Relaxed point defects in MoW3Te8As8 (R3m)

Each is one defect in a periodic cell, named by the atoms that it adds and removes. Nearby atoms may have rearranged, and its site needn't be the most stable one. Unless it was free, the lattice is the bulk crystal's, which may come from another functional.

W in place of one As atom (As23Mo3Te24W10, charge -3), loosely relaxed in r2SCAN+rVV10:
60
Lattice="-10.6756 -6.1636 0 -10.6756 6.1636 0 -3.5585 -2.0545 -11.6522" pbc="T T T"
Te -17.852 -4.134 -10.088
Te -8.897 -0.93 -10.116
Te -10.606 2.017 -10.143
Te -14.278 -4.112 -9.986
Te -10.661 -4.076 -9.976
Te -7.138 -4.064 -10
Te -23.103 -1.047 -9.978
Te -16.037 -1.049 -9.974
Te -14.204 2.06 -9.967
Te -19.557 -1.032 -9.918
Te -12.48 -1.033 -9.932
Te -5.327 -1.006 -9.921
As -21.295 -2.071 -6.57
As -10.723 -2.043 -6.593
As -7.104 -1.993 -6.578
As -3.58 -2.011 -6.594
As -19.551 0.992 -6.604
As -12.47 0.987 -6.6
As -16.03 0.941 -6.453
As -12.546 -5.105 -6.443
As -8.819 1.079 -6.398
As -16.02 -4.77 -5.694
As -17.482 -2.238 -5.704
As -14.572 -2.245 -5.724
As -8.91 -3.092 -5.289
As -12.475 3.069 -5.284
As -5.346 -3.071 -5.234
As -21.346 -0.009 -5.233
As -10.696 -0.009 -5.206
As -12.345 -3.105 -5.012
As -7.202 -0.097 -4.958
As -3.487 -0.1 -4.983
As -17.841 0.119 -4.999
As -14.201 0.113 -5.021
As -9.022 3.063 -4.948
W -16.014 -3.07 -3.667
Te -14.126 -1.988 -2.135
Te -5.349 0.935 -2.084
Te -12.434 -5.14 -1.995
Te -17.887 -2.018 -2.044
Te -16.009 1.045 -1.999
Te -8.922 1.015 -1.985
Te -8.897 -5.117 -1.865
Te -10.665 -2.061 -1.861
Te -7.127 -2.069 -1.872
Te -12.457 1.058 -1.871
Te -10.702 4.119 -1.884
Te -3.555 -2.05 -1.842
W -15.966 -3.065 -0.38
Mo -10.717 -6.142 -0.106
W -12.479 -3.181 -0.134
W -8.889 -3.081 -0.072
Mo -14.323 0.05 -0.134
W -10.656 0.026 -0.121
Mo -7.214 0.041 -0.127
W -17.696 0.071 -0.132
W -3.465 0.091 -0.126
W -16.036 3.015 -0.111
W -8.938 2.984 -0.134
W -12.442 3.091 -0.07

W in place of one As atom (As23Mo3Te24W10, charge -2, atomic moments summing to 0.9 μB), loosely relaxed in r2SCAN+rVV10:
60
Lattice="-10.6756 -6.1636 0 -10.6756 6.1636 0 -3.5585 -2.0545 -11.6522" pbc="T T T"
Mo -14.229 -8.189 -11.605
W -16.004 -5.151 -11.604
W -12.456 -5.161 -11.61
Mo -17.796 -2.057 -11.647
W -14.217 -2.055 -11.62
W -21.358 -2.022 -11.619
Mo -10.684 -2.044 -11.616
W -7.098 -2.043 -11.631
W -19.572 1.015 -11.612
W -12.462 1.011 -11.65
Te -17.802 -4.1 -9.851
Te -16.016 -1.019 -9.86
Te -8.878 -1.011 -9.855
Te -14.227 2.039 -9.858
Te -10.667 2.043 -9.877
Te -17.766 2.058 -9.861
Te -14.212 -4.124 -9.76
Te -10.701 -4.129 -9.753
Te -19.569 -1.027 -9.828
Te -12.453 -1.026 -9.827
Te -5.33 -1.024 -9.813
Te -12.452 -7.171 -9.731
W -12.446 -5.123 -7.754
As -16.169 -5.121 -6.657
As -21.326 -2.205 -6.673
As -14.351 -1.962 -6.669
As -10.597 -1.959 -6.677
As -19.45 1.044 -6.68
As -14.296 3.965 -6.658
As -7.123 -2.058 -6.45
As -12.465 0.992 -6.452
As -17.821 -2.048 -6.447
As -16.019 1.02 -6.381
As -8.911 1.026 -6.38
As -10.916 -6.05 -5.911
As -14.011 -6.038 -5.901
As -12.472 -3.344 -5.904
As -15.986 -3.126 -5.206
As -8.973 -3.132 -5.223
As -12.472 3.121 -5.212
As -5.33 -3.053 -5.073
As -14.233 -0.062 -5.08
As -10.708 -0.064 -5.082
As -17.86 0.005 -5.082
As -7.09 -0.01 -5.072
As -8.948 3.113 -5.079
Te -12.437 -5.128 -1.774
Te -8.903 -5.131 -1.757
Te -14.207 -2.067 -1.785
Te -17.785 -2.041 -1.768
Te -3.563 -2.044 -1.773
Te -16.016 1.037 -1.771
Te -12.438 1.022 -1.783
Te -8.89 1.019 -1.782
Te -5.326 1.014 -1.784
Te -10.672 4.134 -1.78
Te -10.669 -2.066 -1.737
Te -7.118 -2.056 -1.729
W -15.991 -3.09 -0.006
W -12.448 3.08 -0.005

W in place of one Te atom (As24Mo3Te23W10, charge +2), relaxed in r2SCAN+rVV10:
60
Lattice="-10.6756 -6.1636 0 -10.6756 6.1636 0 -3.5585 -2.0545 -11.6522" pbc="T T T"
W -12.502 -5.121 -11.65
W -16.018 -5.103 -11.638
W -14.252 -2.072 -11.64
Mo -10.637 -2.074 -11.638
W -7.149 -2.058 -11.64
W -21.19 -1.956 -11.631
Mo -17.933 -1.975 -11.648
W -19.571 0.857 -11.649
W -12.469 1.044 -11.641
W -8.886 0.963 -11.646
Mo -14.203 4.086 -11.639
W -19.559 -1.012 -10.042
Te -10.662 -4.179 -9.874
Te -17.836 -4.071 -9.864
Te -23.07 -1.011 -9.862
Te -16.058 -1.004 -9.874
Te -12.447 -1.035 -9.865
Te -5.338 -1.021 -9.869
Te -17.788 2.001 -9.888
Te -10.635 2.085 -9.877
Te -14.25 -4.101 -9.827
Te -8.893 -1.046 -9.814
Te -14.201 2.067 -9.813
As -16.024 -5.158 -6.562
As -14.234 -2.053 -6.573
As -10.701 -2.058 -6.561
As -7.11 -2.061 -6.577
As -3.567 -2.051 -6.558
As -21.308 -2.034 -6.557
As -17.848 -2.038 -6.57
As -19.581 0.965 -6.574
As -12.454 1.015 -6.56
As -12.467 -5.145 -6.538
As -16.019 1.021 -6.55
As -8.907 1.02 -6.541
As -16.038 -3.08 -5.23
As -12.474 -3.089 -5.173
As -8.903 -3.112 -5.236
As -5.344 -3.086 -5.181
As -21.354 -0.006 -5.166
As -17.807 -0.013 -5.177
As -14.236 -0.011 -5.182
As -10.685 -0.013 -5.167
As -7.128 -0.019 -5.178
As -3.573 -0.007 -5.164
As -12.443 3.083 -5.214
As -8.9 3.073 -5.16
Te -16.005 1.027 -1.996
Te -12.452 -5.132 -1.751
Te -8.885 -5.11 -1.779
Te -17.764 -2.066 -1.762
Te -14.252 -2.071 -1.782
Te -7.14 -2.067 -1.781
Te -10.704 -2.038 -1.801
Te -8.889 1.021 -1.757
Te -5.335 0.99 -1.81
Te -12.447 1.055 -1.783
Te -14.197 4.096 -1.775
Te -10.63 4.133 -1.814
W -12.381 3.11 0

W in place of one Te atom (As24Mo3Te23W10, charge -2, atomic moments summing to 1.6 μB), loosely relaxed in r2SCAN+rVV10:
60
Lattice="-10.6756 -6.1636 0 -10.6756 6.1636 0 -3.5585 -2.0545 -11.6522" pbc="T T T"
W -16.003 -5.194 -11.593
W -7.096 -2.223 -11.552
Mo -17.769 -2.146 -11.595
Mo -10.725 -2.132 -11.649
W -21.278 -2.042 -11.634
W -14.291 -2.024 -11.634
W -8.896 0.989 -11.589
W -17.758 1.445 -10.486
Te -12.432 -7.16 -9.903
Te -12.461 -0.975 -9.899
Te -19.505 -0.88 -9.86
Te -17.777 -4.184 -9.794
Te -14.247 -4.085 -9.839
Te -10.739 -4.072 -9.785
Te -8.888 -1.157 -9.835
Te -5.317 -1.159 -9.828
Te -16.047 -0.898 -9.842
Te -14.164 2.097 -9.819
Te -10.637 2.085 -9.817
As -16.009 -5.15 -6.577
As -8.894 -5.106 -6.614
As -17.812 -2.037 -6.606
As -14.25 -2.039 -6.602
As -10.709 -2.038 -6.559
As -8.928 1.023 -6.595
As -16.048 1.072 -6.582
As -12.491 -5.142 -6.527
As -7.132 -2.064 -6.549
As -21.391 -2.031 -6.526
As -3.565 -2.042 -6.485
As -12.468 1.051 -6.538
As -10.674 -6.129 -5.167
As -16.033 -3.073 -5.225
As -12.496 -3.064 -5.176
As -8.93 -3.087 -5.185
As -17.818 0.015 -5.211
As -14.268 0.001 -5.199
As -10.69 0.007 -5.166
As -7.142 0.023 -5.205
As -8.897 3.077 -5.211
As -5.369 -3.083 -5.136
As -3.589 0.016 -5.109
As -12.463 3.081 -5.11
Te -7.272 -1.966 -1.967
Te -10.489 4.196 -1.976
Te -17.697 -2.04 -1.772
Te -10.734 -2.046 -1.757
Te -12.472 1.006 -1.797
Te -15.97 1.054 -1.761
Te -12.484 -5.199 -1.732
Te -8.846 -5.099 -1.746
Te -14.221 -2.132 -1.727
Te -5.304 0.961 -1.705
Te -8.915 1.072 -1.741
Te -14.209 4.02 -1.736
W -5.615 -2.935 -0.096
W -12.131 3.154 -0.131
W -8.905 -2.999 -0.003
W -8.85 3.182 -0.004
Mo -10.628 6.104 -0.018

W in place of one Te atom (As24Mo3Te23W10, charge -4), loosely relaxed in r2SCAN+rVV10:
60
Lattice="-10.6756 -6.1636 0 -10.6756 6.1636 0 -3.5585 -2.0545 -11.6522" pbc="T T T"
Mo -14.163 -8.078 -11.638
W -12.376 -5.274 -11.646
W -16.011 -5.224 -11.649
W -19.434 -5.15 -11.556
W -6.946 -2.075 -11.577
Mo -10.684 -2.012 -11.577
W -21.543 -1.896 -11.623
W -14.067 -1.868 -11.644
W -15.931 0.912 -11.612
W -12.246 0.981 -11.582
W -19.477 0.756 -11.388
W -19.415 -1.608 -10.319
Te -14.157 -4.072 -9.962
Te -14.119 2.085 -9.921
Te -10.624 -4.179 -9.828
Te -17.663 -4.107 -9.79
Te -8.801 -1.104 -9.832
Te -15.841 -1.025 -9.767
Te -5.246 -1.019 -9.765
Te -17.694 1.967 -9.782
Te -10.489 2.198 -9.79
Te -12.47 -7.132 -9.712
Te -12.35 -0.983 -9.714
As -18.542 -1.718 -7.801
As -9.151 -4.958 -6.668
As -8.996 0.945 -6.676
As -16.04 1.066 -6.731
As -21.619 -2.05 -6.601
As -16.117 -5.053 -6.459
As -7.228 -2.071 -6.546
As -12.618 -5.095 -6.417
As -14.441 -2.125 -6.431
As -3.658 -2.06 -6.433
As -10.791 -2.006 -6.433
As -12.593 1.071 -6.447
As -19.399 -2.904 -5.805
As -18.004 -0.186 -5.834
As -10.75 -6.172 -5.203
As -14.439 -0.006 -5.172
As -7.244 -0.007 -5.199
As -16.175 2.986 -5.182
As -16.21 -3.07 -5.051
As -8.997 -3.027 -5.104
As -3.729 0.008 -5.056
As -10.751 0.084 -5.13
As -12.583 -3.027 -5.046
As -12.588 3.097 -5.028
Te -8.906 -5.101 -1.948
Te -12.234 1.082 -1.91
Te -12.398 -5.185 -1.816
Te -14.157 -2.12 -1.802
Te -8.732 1.092 -1.824
Te -17.655 -2 -1.692
Te -10.595 -2.011 -1.686
Te -5.242 0.976 -1.659
Te -10.545 4.113 -1.663
Te -6.954 -2.118 -1.64
Te -15.884 0.868 -1.614
Te -14.228 4.019 -1.644
Mo -13.796 -0.06 -0.048

W in place of one Te atom (As24Mo3Te23W10, charge -1, atomic moments summing to 0.7 μB), relaxed in r2SCAN+rVV10:
60
Lattice="-10.6756 -6.1636 0 -10.6756 6.1636 0 -3.5585 -2.0545 -11.6522" pbc="T T T"
W -16.04 -5.198 -11.592
W -7.071 -2.238 -11.554
Mo -17.717 -2.059 -11.591
W -21.315 -2.007 -11.641
W -14.269 -1.973 -11.64
W -8.873 1.011 -11.592
W -17.77 1.42 -10.493
Te -12.439 -7.166 -9.866
Te -14.241 -4.082 -9.872
Te -8.884 -1.154 -9.855
Te -12.446 -0.978 -9.871
Te -19.506 -0.879 -9.863
Te -14.189 2.075 -9.863
Te -17.778 -4.132 -9.797
Te -10.738 -4.071 -9.782
Te -5.327 -1.152 -9.811
Te -16.015 -0.933 -9.785
Te -10.635 2.098 -9.834
As -16.012 -5.145 -6.57
As -8.896 -5.103 -6.589
As -17.815 -2.03 -6.593
As -14.249 -2.046 -6.601
As -10.701 -2.042 -6.558
As -8.924 1.029 -6.591
As -16.058 1.079 -6.575
As -12.469 1.055 -6.557
As -12.492 -5.138 -6.53
As -7.136 -2.066 -6.531
As -21.384 -2.03 -6.535
As -3.573 -2.041 -6.489
As -10.681 -6.134 -5.171
As -16.032 -3.068 -5.22
As -12.493 -3.062 -5.178
As -8.935 -3.081 -5.166
As -17.814 0.015 -5.195
As -14.268 0.006 -5.218
As -10.694 0.01 -5.181
As -7.142 0.025 -5.198
As -8.901 3.083 -5.206
As -5.365 -3.081 -5.127
As -3.589 0.017 -5.116
As -12.461 3.081 -5.129
Te -7.28 -1.972 -1.97
Te -12.453 0.956 -1.862
Te -10.516 4.181 -1.929
Te -8.863 -5.111 -1.777
Te -17.699 -2.031 -1.763
Te -15.967 1.06 -1.755
Te -8.9 1.072 -1.776
Te -12.491 -5.192 -1.736
Te -14.22 -2.086 -1.726
Te -10.726 -2.052 -1.724
Te -5.302 0.96 -1.692
Te -14.197 4.002 -1.739
W -5.619 -2.922 -0.097
W -12.158 3.017 -0.145
W -8.879 -3.051 -0.002
Mo -7.196 -0.076 -0.001
Mo -21.314 -0.019 -0.007
W -8.842 3.142 -0.005

W in place of one Te atom (As24Mo3Te23W10, charge -5, atomic moments summing to 0.8 μB), loosely relaxed in r2SCAN+rVV10:
60
Lattice="-10.6756 -6.1636 0 -10.6756 6.1636 0 -3.5585 -2.0545 -11.6522" pbc="T T T"
Mo -14.143 -8.071 -11.644
W -12.367 -5.399 -11.641
W -6.983 -2.065 -11.579
W -21.579 -1.875 -11.627
Mo -10.643 -1.947 -11.571
W -14.091 -1.82 -11.641
W -15.938 0.869 -11.621
W -8.8 0.937 -11.558
W -12.255 0.99 -11.583
W -19.513 0.726 -11.39
W -19.429 -1.656 -10.322
Te -14.125 -4.069 -9.985
Te -10.655 -4.163 -9.852
Te -14.139 2.082 -9.932
Te -17.686 -4.101 -9.819
Te -8.79 -1.12 -9.778
Te -5.252 -1.015 -9.783
Te -17.715 1.952 -9.806
Te -10.502 2.194 -9.79
Te -12.484 -7.177 -9.65
Te -15.843 -1.023 -9.725
Te -12.35 -0.973 -9.718
As -18.582 -1.69 -7.828
As -9.13 -4.958 -6.664
As -8.981 0.954 -6.692
As -16.038 1.08 -6.7
As -21.599 -2.052 -6.59
As -16.099 -5.049 -6.484
As -7.202 -2.081 -6.527
As -10.788 -2 -6.451
As -12.6 -5.088 -6.427
As -14.411 -2.115 -6.442
As -3.661 -2.065 -6.409
As -12.584 1.09 -6.441
As -19.373 -2.899 -5.812
As -17.989 -0.188 -5.815
As -10.738 -6.166 -5.203
As -14.42 -0.003 -5.166
As -7.227 0.006 -5.214
As -16.204 -3.056 -5.088
As -9 -3.012 -5.104
As -3.713 0.023 -5.062
As -10.733 0.088 -5.144
As -16.168 2.989 -5.126
As -12.567 -3.023 -5.044
As -12.579 3.108 -5.008
Te -8.905 -5.138 -2.014
Te -12.235 1.076 -1.952
Te -12.402 -5.181 -1.807
Te -14.176 -2.102 -1.758
Te -8.731 1.096 -1.817
Te -17.663 -2.001 -1.687
Te -10.56 -2.006 -1.659
Te -5.24 0.965 -1.708
Te -10.56 4.111 -1.661
Te -6.989 -2.105 -1.617
Te -15.904 0.855 -1.615
Te -14.249 4.005 -1.627
W -12.439 -3.16 0.001
Mo -13.78 0.006 -0.039

Mo in place of one As atom (As23Mo4Te24W9, charge +1), loosely relaxed in r2SCAN+rVV10:
60
Lattice="-10.6756 -6.1636 0 -10.6756 6.1636 0 -3.5585 -2.0545 -11.6522" pbc="T T T"
W -16.019 -5.221 -11.578
W -21.318 -2.07 -11.577
Mo -17.8 -2.066 -11.621
W -14.248 -2.085 -11.554
W -7.104 -2.051 -11.61
Mo -3.6 -2.078 -11.564
W -19.567 0.948 -11.587
W -15.981 0.986 -11.635
W -12.465 1.018 -11.609
W -8.908 0.99 -11.635
W -12.46 -5.157 -11.463
Mo -10.659 -2.082 -11.55
Te -17.748 2.027 -9.856
Te -17.825 -4.131 -9.844
Te -19.547 -1.072 -9.775
Te -5.358 -1.072 -9.761
Te -16.043 -1.028 -9.819
Te -12.453 -1.029 -9.806
Te -8.862 -1.016 -9.817
Te -14.242 2.006 -9.808
Te -10.665 2.012 -9.827
Te -14.34 -4.146 -9.734
Te -10.576 -4.148 -9.737
Te -23.133 -1.118 -9.742
Mo -12.454 -5.142 -7.874
As -16.163 -5.074 -6.683
As -12.462 -3.108 -6.733
As -21.316 -2.158 -6.661
As -10.417 -1.822 -6.667
As -19.425 1.1 -6.704
As -14.289 3.996 -6.652
As -14.5 -1.819 -6.644
As -12.455 1.025 -6.463
As -17.81 -2.018 -6.426
As -7.117 -2.025 -6.424
As -8.898 1.083 -6.365
As -16.021 1.069 -6.349
As -10.91 -5.993 -5.951
As -13.998 -6.003 -5.935
As -15.985 -3.132 -5.159
As -8.953 -3.132 -5.173
As -12.461 3.16 -5.216
As -17.88 0.042 -5.068
As -7.061 0.041 -5.066
As -8.947 3.172 -5.056
As -5.307 -2.998 -5.046
As -14.202 0.014 -5.033
As -10.708 0.002 -5.047
Te -12.443 -5.17 -1.763
Te -17.802 -2.061 -1.752
Te -16.02 0.998 -1.764
Te -12.428 0.983 -1.759
Te -5.345 0.983 -1.757
Te -10.665 4.109 -1.762
Te -8.904 -5.126 -1.651
Te -14.212 -2.097 -1.746
Te -10.652 -2.103 -1.658
Te -7.14 -2.099 -1.658
Te -8.891 0.983 -1.703
Te -14.235 4.084 -1.737

Mo in place of one As atom (As23Mo4Te24W9, charge -1, atomic moments summing to 1.8 μB), loosely relaxed in r2SCAN+rVV10:
60
Lattice="-10.6756 -6.1636 0 -10.6756 6.1636 0 -3.5585 -2.0545 -11.6522" pbc="T T T"
Mo -14.238 -8.189 -11.596
W -16.001 -5.16 -11.598
W -12.458 -5.147 -11.636
W -14.241 -2.057 -11.61
W -21.356 -2.025 -11.61
Mo -17.791 -2.043 -11.629
Mo -10.662 -2.049 -11.602
W -7.113 -2.033 -11.621
W -19.58 1.01 -11.609
W -16.001 1.021 -11.635
W -12.459 1.03 -11.63
W -8.889 1.018 -11.633
Te -17.774 2.058 -9.851
Te -12.458 -7.142 -9.754
Te -17.796 -4.102 -9.842
Te -14.208 -4.129 -9.786
Te -10.695 -4.126 -9.801
Te -19.568 -1.029 -9.815
Te -16.015 -1.019 -9.83
Te -12.454 -1.018 -9.829
Te -8.882 -1.009 -9.824
Te -5.34 -1.029 -9.801
Te -14.229 2.053 -9.837
Te -10.67 2.058 -9.848
Mo -12.437 -5.123 -7.524
As -16.099 -5.113 -6.659
As -10.63 -2.001 -6.66
As -19.506 1.05 -6.674
As -21.332 -2.162 -6.63
As -14.301 -1.987 -6.644
As -14.26 4.012 -6.63
As -17.82 -2.051 -6.498
As -7.114 -2.056 -6.497
As -16.013 1.026 -6.45
As -12.464 1 -6.487
As -8.902 1.034 -6.452
As -14.039 -6.052 -5.683
As -10.879 -6.063 -5.694
As -12.466 -3.319 -5.694
As -15.989 -3.103 -5.222
As -8.954 -3.116 -5.227
As -12.462 3.098 -5.197
As -5.33 -3.059 -5.115
As -17.851 0.01 -5.143
As -14.238 -0.039 -5.114
As -10.691 -0.047 -5.13
As -7.078 0.002 -5.136
As -8.922 3.094 -5.11
Te -12.447 -5.132 -1.766
Te -8.905 -5.136 -1.758
Te -14.216 -2.065 -1.758
Te -17.787 -2.038 -1.756
Te -3.56 -2.047 -1.756
Te -16.017 1.032 -1.766
Te -12.442 1.027 -1.772
Te -8.892 1.022 -1.753
Te -5.332 1.025 -1.777
Te -10.672 4.133 -1.763
Te -10.684 -2.059 -1.749
Te -7.11 -2.049 -1.744

Mo in place of one As atom (As23Mo4Te24W9, charge -3), loosely relaxed in r2SCAN+rVV10:
60
Lattice="-10.6756 -6.1636 0 -10.6756 6.1636 0 -3.5585 -2.0545 -11.6522" pbc="T T T"
Te -17.854 -4.139 -10.09
Te -8.899 -0.94 -10.125
Te -10.609 2.013 -10.142
Te -14.276 -4.116 -9.993
Te -10.667 -4.084 -9.972
Te -7.138 -4.074 -9.991
Te -16.037 -1.053 -9.973
Te -23.106 -1.049 -9.971
Te -14.212 2.052 -9.971
Te -19.56 -1.037 -9.937
Te -12.481 -1.038 -9.938
Te -5.332 -1.011 -9.932
As -21.289 -2.073 -6.573
As -10.718 -2.04 -6.597
As -7.1 -1.99 -6.583
As -3.575 -2.008 -6.602
As -19.546 0.99 -6.61
As -12.466 0.987 -6.598
As -12.542 -5.103 -6.451
As -16.025 0.939 -6.462
As -8.813 1.074 -6.396
As -16.02 -4.768 -5.712
As -14.57 -2.251 -5.734
As -17.475 -2.237 -5.718
As -8.903 -3.092 -5.296
As -12.471 3.075 -5.287
As -5.341 -3.072 -5.244
As -21.343 -0.009 -5.24
As -10.691 -0.009 -5.203
As -12.341 -3.102 -5.022
As -7.192 -0.1 -4.956
As -3.488 -0.093 -4.994
As -17.835 0.117 -5.006
As -14.201 0.106 -5.029
As -9.012 3.064 -4.954
Mo -16.014 -3.072 -3.674
Te -14.125 -1.993 -2.125
Te -5.35 0.927 -2.065
Te -12.436 -5.15 -1.982
Te -17.898 -2.019 -2.04
Te -16.016 1.045 -1.978
Te -8.922 1.011 -1.981
Te -8.905 -5.121 -1.878
Te -10.663 -2.065 -1.863
Te -7.131 -2.076 -1.886
Te -12.456 1.054 -1.884
Te -14.236 4.102 -1.856
Te -10.71 4.116 -1.878
W -15.972 -3.065 -0.384
Mo -10.707 -6.143 -0.104
W -12.482 -3.176 -0.139
W -8.884 -3.093 -0.078
Mo -14.304 0.039 -0.139
W -10.663 0.026 -0.124
Mo -7.215 0.02 -0.13
W -17.723 0.062 -0.134
W -3.471 0.061 -0.128
W -16.037 3.031 -0.11
W -8.939 2.987 -0.136
W -12.456 3.082 -0.075

Mo in place of one As atom (As23Mo4Te24W9, charge -2, atomic moments summing to 1 μB), loosely relaxed in r2SCAN+rVV10:
60
Lattice="-10.6756 -6.1636 0 -10.6756 6.1636 0 -3.5585 -2.0545 -11.6522" pbc="T T T"
Mo -14.226 -8.189 -11.596
W -12.459 -5.155 -11.619
W -16.003 -5.144 -11.596
Mo -17.795 -2.052 -11.634
W -14.226 -2.055 -11.611
W -21.362 -2.027 -11.61
Mo -10.685 -2.042 -11.607
W -7.099 -2.044 -11.62
W -19.57 1.02 -11.603
W -16.008 1.026 -11.641
W -12.461 1.016 -11.635
W -8.878 1.021 -11.639
Te -10.668 2.046 -9.858
Te -17.8 -4.097 -9.838
Te -14.206 -4.121 -9.767
Te -10.707 -4.133 -9.76
Te -19.575 -1.023 -9.822
Te -16.016 -1.018 -9.843
Te -12.457 -1.027 -9.82
Te -8.881 -1.014 -9.84
Te -5.329 -1.021 -9.807
Te -14.228 2.044 -9.844
Te -17.77 2.06 -9.845
Te -12.448 -7.16 -9.74
Mo -12.434 -5.12 -7.657
As -21.332 -2.172 -6.652
As -14.328 -1.98 -6.653
As -10.609 -1.978 -6.661
As -19.474 1.043 -6.657
As -16.137 -5.119 -6.641
As -14.277 3.995 -6.642
As -7.117 -2.052 -6.461
As -17.817 -2.041 -6.458
As -12.459 0.997 -6.467
As -16.012 1.026 -6.404
As -8.903 1.034 -6.403
As -14.011 -6.037 -5.797
As -10.907 -6.048 -5.799
As -12.467 -3.332 -5.799
As -15.99 -3.115 -5.2
As -8.959 -3.121 -5.214
As -12.467 3.114 -5.203
As -5.323 -3.05 -5.088
As -14.229 -0.052 -5.095
As -10.697 -0.051 -5.099
As -17.844 0.012 -5.093
As -7.088 -0.002 -5.087
As -8.94 3.113 -5.089
Te -12.44 -5.126 -1.761
Te -8.904 -5.137 -1.754
Te -14.213 -2.063 -1.769
Te -17.786 -2.044 -1.755
Te -3.56 -2.044 -1.762
Te -16.017 1.038 -1.758
Te -12.442 1.027 -1.772
Te -8.894 1.024 -1.767
Te -5.327 1.019 -1.769
Te -10.673 4.132 -1.766
Te -10.679 -2.059 -1.739
Te -7.111 -2.05 -1.727

Mo in place of one Te atom (As24Mo4Te23W9, charge -2, atomic moments summing to 1.6 μB), loosely relaxed in r2SCAN+rVV10:
60
Lattice="-10.6756 -6.1636 0 -10.6756 6.1636 0 -3.5585 -2.0545 -11.6522" pbc="T T T"
W -12.399 -5.077 -11.642
W -14.263 -2.031 -11.603
Mo -10.727 -1.996 -11.595
W -8.894 0.97 -11.639
W -16.105 1.102 -11.594
W -12.483 1.068 -11.609
Mo -7.636 -3.763 -10.464
Te -17.736 -4.132 -9.913
Te -10.516 -4.134 -9.864
Te -8.791 -1.106 -9.852
Te -23.08 -1.028 -9.919
Te -14.178 -4.085 -9.826
Te -19.556 -1.095 -9.793
Te -12.504 -0.971 -9.808
Te -5.249 -0.996 -9.823
Te -16.102 -0.945 -9.839
Te -10.657 2.035 -9.844
Te -14.332 2.129 -9.845
As -15.998 -5.159 -6.552
As -17.801 -2.081 -6.559
As -14.256 -2.08 -6.608
As -10.673 -2.086 -6.614
As -7.099 -2.117 -6.578
As -19.554 1.012 -6.579
As -12.474 1.044 -6.585
As -8.896 1.009 -6.625
As -12.454 -5.188 -6.514
As -21.381 -2.075 -6.515
As -16.04 1.021 -6.533
As -14.232 4.095 -6.478
As -16.014 -3.1 -5.179
As -12.464 -3.077 -5.216
As -8.903 -3.101 -5.197
As -17.814 -0.033 -5.163
As -14.224 -0.041 -5.208
As -10.679 -0.021 -5.246
As -7.139 -0.026 -5.219
As -8.902 3.026 -5.184
As -21.328 -0.021 -5.139
As -3.574 -0.008 -5.108
As -12.459 3.04 -5.103
As -16.032 3.057 -5.123
Te -12.278 -5.021 -1.986
Te -15.998 0.856 -1.974
Te -17.799 -2.109 -1.773
Te -10.605 -1.981 -1.781
Te -7.064 -2.03 -1.769
Te -5.35 1.028 -1.798
Te -19.501 1.051 -1.751
Te -10.722 4.113 -1.758
Te -14.192 -2.087 -1.74
Te -3.609 -1.99 -1.715
Te -12.478 1.081 -1.737
Te -8.934 1.07 -1.732
W -3.319 0.252 -0.135
W -16.021 2.771 -0.103
Mo -10.696 -6.102 -0.031
W -12.328 -3.1 -0.011
W -17.704 -0.056 -0.014
Mo -14.299 0.014 -0.004

Mo in place of one Te atom (As24Mo4Te23W9, charge +1, atomic moments summing to 0.9 μB), relaxed in r2SCAN+rVV10:
60
Lattice="-10.6756 -6.1636 0 -10.6756 6.1636 0 -3.5585 -2.0545 -11.6522" pbc="T T T"
Te -14.235 -4.101 -9.962
Te -10.663 2.055 -9.963
Te -12.401 -7.159 -9.904
Te -17.783 -4.14 -9.9
Te -10.669 -4.087 -9.94
Te -19.547 -1.027 -9.942
Te -16.022 -1.015 -9.938
Te -12.475 -1.004 -9.902
Te -8.89 -1.039 -9.936
Te -5.321 -1.04 -9.945
Te -14.23 2.08 -9.942
Te -7.101 -4.098 -9.677
As -3.566 -2.058 -6.624
As -16.026 -5.152 -6.501
As -12.475 -5.144 -6.523
As -8.896 -5.134 -6.524
As -21.372 -2.068 -6.52
As -17.795 -2.053 -6.531
As -14.251 -2.064 -6.526
As -10.679 -2.051 -6.53
As -7.124 -2.047 -6.487
As -16.012 1.021 -6.488
As -12.475 1.03 -6.497
As -8.914 1.019 -6.527
As -10.685 -6.169 -5.163
As -12.462 -3.086 -5.154
As -5.29 -3.053 -5.161
As -3.568 -0.071 -5.165
As -12.523 3.112 -5.159
As -8.904 3.076 -5.155
As -16.027 -3.089 -5.139
As -8.914 -3.088 -5.131
As -17.807 -0.01 -5.13
As -14.242 -0.024 -5.125
As -10.688 -0.006 -5.136
As -7.143 0.007 -5.125
Te -8.864 -5.117 -1.889
Te -14.231 -2.076 -1.893
Te -8.912 1.04 -1.885
Te -12.464 -5.21 -1.829
Te -17.786 -2.054 -1.838
Te -10.676 -2.048 -1.838
Te -7.031 -2.029 -1.818
Te -5.305 0.955 -1.839
Te -15.946 1.097 -1.818
Te -12.501 1.098 -1.832
Mo -14.226 4.112 -1.776
Te -10.74 4.139 -1.825
Mo -10.61 -6.127 -0.053
W -15.969 -3.096 -0.071
W -12.49 -3.091 -0.07
W -8.869 -3.099 -0.071
W -3.558 -0.204 -0.056
Mo -14.224 -0.064 -0.063
W -17.792 0.036 -0.075
W -10.667 0.042 -0.069
Mo -7.156 0.034 -0.059
W -8.918 3.06 -0.066
W -5.134 -2.959 -0.034
W -12.632 3.193 -0.05
